Relaxed surfaces of Mo2C (Pbcn)

Miller indices refer to the conventional cell with roughly a = 4.7 Å, b = 6.1 Å, c = 5.2 Å. A slab's termination, or an adsorbate's site, needn't be the most stable one. Unless it was free, the lattice is the bulk crystal's, which may come from another functional.

A (121) slab with Cl added as an adsorbate (16 C, 1 Cl and 32 Mo atoms), relaxed in r2SCAN with the first 31 atoms held:
49
Lattice="7.032 0 0 -0.6924 9.2527 0 0 0 23.7111" pbc="T T F"
C 3.409 8.816 6.247
C 5.758 2.786 7.037
C 3.777 5.104 6.985
Mo 5.495 0.705 7.088
Mo -0.088 7.782 7.131
Mo 1.731 5.116 7.199
Mo 3.64 2.987 7.267
Mo 2.606 0.305 7.36
Mo 0.782 2.676 7.434
Mo 5.774 4.834 7.434
Mo 3.84 7.242 7.378
C 0.245 6.125 8.232
C 5.385 8.375 8.27
Mo 3.664 4.993 9.247
Mo 1.746 7.319 9.238
Mo 5.57 2.682 9.285
C 2.544 0.182 9.431
Mo 0.445 0.363 9.351
C 0.632 2.471 9.455
Mo 0.752 4.581 9.648
Mo 5.854 6.833 9.626
Mo 3.93 9.201 9.636
Mo 2.716 2.273 9.661
C 4.143 3.485 10.626
C 2.196 5.767 10.585
Mo 3.624 6.98 11.55
Mo 2.41 0.052 11.575
Mo 0.486 2.42 11.585
Mo 5.587 4.672 11.563
C 5.708 6.782 11.756
C 3.795 9.071 11.78
Mo 0.764 6.568 11.922
Mo 5.879 8.887 11.866
Mo 4.606 1.926 11.996
Mo 2.681 4.265 11.957
C 0.957 0.876 12.935
C 6.103 3.152 12.964
Mo 2.503 2.01 13.838
Mo 0.577 4.393 13.794
Mo 5.586 6.62 13.804
Mo 3.661 8.859 13.842
Mo 2.698 6.236 13.943
Mo 4.624 4.173 14.009
Mo 6.445 1.511 14.061
Mo 0.907 8.532 14.11
C 2.582 4.13 14.242
C 0.618 6.427 14.154
C 2.901 0.504 14.999
Cl 5.481 8.693 15.582

A (121) slab with Cl added as an adsorbate (16 C, 1 Cl and 32 Mo atoms), relaxed in r2SCAN with the first 31 atoms held:
49
Lattice="7.032 0 0 -0.6924 9.2527 0 0 0 23.7111" pbc="T T F"
C 3.409 8.816 6.247
C 5.758 2.786 7.037
C 3.777 5.104 6.985
Mo 5.495 0.705 7.088
Mo -0.088 7.782 7.131
Mo 1.731 5.116 7.199
Mo 3.64 2.987 7.267
Mo 2.606 0.305 7.36
Mo 0.782 2.676 7.434
Mo 5.774 4.834 7.434
Mo 3.84 7.242 7.378
C 0.245 6.125 8.232
C 5.385 8.375 8.27
Mo 3.664 4.993 9.247
Mo 1.746 7.319 9.238
Mo 5.57 2.682 9.285
C 2.544 0.182 9.431
Mo 0.445 0.363 9.351
C 0.632 2.471 9.455
Mo 0.752 4.581 9.648
Mo 5.854 6.833 9.626
Mo 3.93 9.201 9.636
Mo 2.716 2.273 9.661
C 4.143 3.485 10.626
C 2.196 5.767 10.585
Mo 3.624 6.98 11.55
Mo 2.41 0.052 11.575
Mo 0.486 2.42 11.585
Mo 5.587 4.672 11.563
C 5.708 6.782 11.756
C 3.795 9.071 11.78
Mo 0.765 6.579 11.921
Mo 5.9 8.894 11.877
Mo 4.593 1.94 11.978
Mo 2.677 4.259 11.956
C 6.097 3.168 12.946
C 0.941 0.884 12.958
Mo 0.604 4.435 13.743
Mo 2.503 2.019 13.791
Mo 5.552 6.545 13.78
Mo 3.751 8.96 13.848
Mo 2.722 6.278 13.943
Mo 6.384 1.523 14.098
Mo 4.649 4.132 14.12
Mo 0.861 8.551 14.12
C 2.603 4.162 14.221
C 0.596 6.479 14.167
C 2.942 0.464 14.943
Cl 5.669 2.851 16.057

A (121) slab (16 C and 32 Mo atoms), relaxed in HSE06+D4 with the first 31 atoms held:
48
Lattice="7.032 0 0 -0.6924 9.2527 0 0 0 23.7111" pbc="T T F"
C 3.409 8.816 6.247
C 5.758 2.786 7.037
C 3.777 5.104 6.985
Mo 5.495 0.705 7.088
Mo -0.088 7.782 7.131
Mo 1.731 5.116 7.199
Mo 3.64 2.987 7.267
Mo 2.606 0.305 7.36
Mo 0.782 2.676 7.434
Mo 5.774 4.834 7.434
Mo 3.84 7.242 7.378
C 0.245 6.125 8.232
C 5.385 8.375 8.27
Mo 3.664 4.993 9.247
Mo 1.746 7.319 9.238
Mo 5.57 2.682 9.285
C 2.544 0.182 9.431
Mo 0.445 0.363 9.351
C 0.632 2.471 9.455
Mo 0.752 4.581 9.648
Mo 5.854 6.833 9.626
Mo 3.93 9.201 9.636
Mo 2.716 2.273 9.661
C 4.143 3.485 10.626
C 2.196 5.767 10.585
Mo 3.624 6.98 11.55
Mo 2.41 0.052 11.575
Mo 0.486 2.42 11.585
Mo 5.587 4.672 11.563
C 5.708 6.782 11.756
C 3.795 9.071 11.78
Mo 5.891 8.888 11.817
Mo 4.597 1.933 11.931
Mo 2.668 4.258 11.916
Mo 0.757 6.581 11.87
C 0.935 0.876 12.902
C 6.097 3.123 12.953
Mo 0.582 4.435 13.692
Mo 5.573 6.571 13.735
Mo 2.498 2.001 13.76
Mo 3.715 8.962 13.798
Mo 4.602 4.152 13.935
Mo 2.695 6.266 13.874
Mo 6.403 1.456 14.016
Mo 0.857 8.552 14.046
C 2.568 4.152 14.135
C 0.591 6.476 14.086
C 2.914 0.456 14.888

A (121) slab with Cl added as an adsorbate (16 C, 1 Cl and 32 Mo atoms), relaxed in HSE06+D4 with the first 31 atoms held:
49
Lattice="7.032 0 0 -0.6924 9.2527 0 0 0 23.7111" pbc="T T F"
C 3.409 8.816 6.247
C 5.758 2.786 7.037
C 3.777 5.104 6.985
Mo 5.495 0.705 7.088
Mo -0.088 7.782 7.131
Mo 1.731 5.116 7.199
Mo 3.64 2.987 7.267
Mo 2.606 0.305 7.36
Mo 0.782 2.676 7.434
Mo 5.774 4.834 7.434
Mo 3.84 7.242 7.378
C 0.245 6.125 8.232
C 5.385 8.375 8.27
Mo 3.664 4.993 9.247
Mo 1.746 7.319 9.238
Mo 5.57 2.682 9.285
C 2.544 0.182 9.431
Mo 0.445 0.363 9.351
C 0.632 2.471 9.455
Mo 0.752 4.581 9.648
Mo 5.854 6.833 9.626
Mo 3.93 9.201 9.636
Mo 2.716 2.273 9.661
C 4.143 3.485 10.626
C 2.196 5.767 10.585
Mo 3.624 6.98 11.55
Mo 2.41 0.052 11.575
Mo 0.486 2.42 11.585
Mo 5.587 4.672 11.563
C 5.708 6.782 11.756
C 3.795 9.071 11.78
Mo 5.866 8.88 11.83
Mo 2.675 4.261 11.909
Mo 0.748 6.568 11.865
Mo 4.611 1.921 11.952
C 0.933 0.877 12.898
C 6.113 3.155 12.927
Mo 0.595 4.403 13.723
Mo 2.498 1.994 13.769
Mo 5.608 6.631 13.763
Mo 3.653 8.853 13.798
Mo 4.622 4.177 13.928
Mo 2.704 6.227 13.877
Mo 6.42 1.516 13.996
Mo 0.938 8.519 14.007
C 0.635 6.425 14.072
C 2.589 4.132 14.153
C 2.89 0.521 14.917
Cl 5.476 8.646 15.457

A (121) slab with Cl added as an adsorbate (16 C, 1 Cl and 32 Mo atoms), relaxed in HSE06+D4 with the first 31 atoms held:
49
Lattice="7.032 0 0 -0.6924 9.2527 0 0 0 23.7111" pbc="T T F"
C 3.409 8.816 6.247
C 5.758 2.786 7.037
C 3.777 5.104 6.985
Mo 5.495 0.705 7.088
Mo -0.088 7.782 7.131
Mo 1.731 5.116 7.199
Mo 3.64 2.987 7.267
Mo 2.606 0.305 7.36
Mo 0.782 2.676 7.434
Mo 5.774 4.834 7.434
Mo 3.84 7.242 7.378
C 0.245 6.125 8.232
C 5.385 8.375 8.27
Mo 3.664 4.993 9.247
Mo 1.746 7.319 9.238
Mo 5.57 2.682 9.285
C 2.544 0.182 9.431
Mo 0.445 0.363 9.351
C 0.632 2.471 9.455
Mo 0.752 4.581 9.648
Mo 5.854 6.833 9.626
Mo 3.93 9.201 9.636
Mo 2.716 2.273 9.661
C 4.143 3.485 10.626
C 2.196 5.767 10.585
Mo 3.624 6.98 11.55
Mo 2.41 0.052 11.575
Mo 0.486 2.42 11.585
Mo 5.587 4.672 11.563
C 5.708 6.782 11.756
C 3.795 9.071 11.78
Mo 5.892 8.892 11.829
Mo 4.599 1.938 11.938
Mo 2.676 4.26 11.908
Mo 0.749 6.58 11.869
C 0.918 0.88 12.919
C 6.099 3.173 12.908
Mo 2.494 2.007 13.72
Mo 0.614 4.437 13.663
Mo 5.56 6.526 13.744
Mo 3.739 8.968 13.801
Mo 2.714 6.28 13.871
Mo 6.357 1.519 14.019
Mo 4.643 4.147 14.05
Mo 0.875 8.547 14.038
C 2.607 4.168 14.13
C 0.601 6.479 14.081
C 2.928 0.478 14.863
Cl 5.65 2.865 15.953
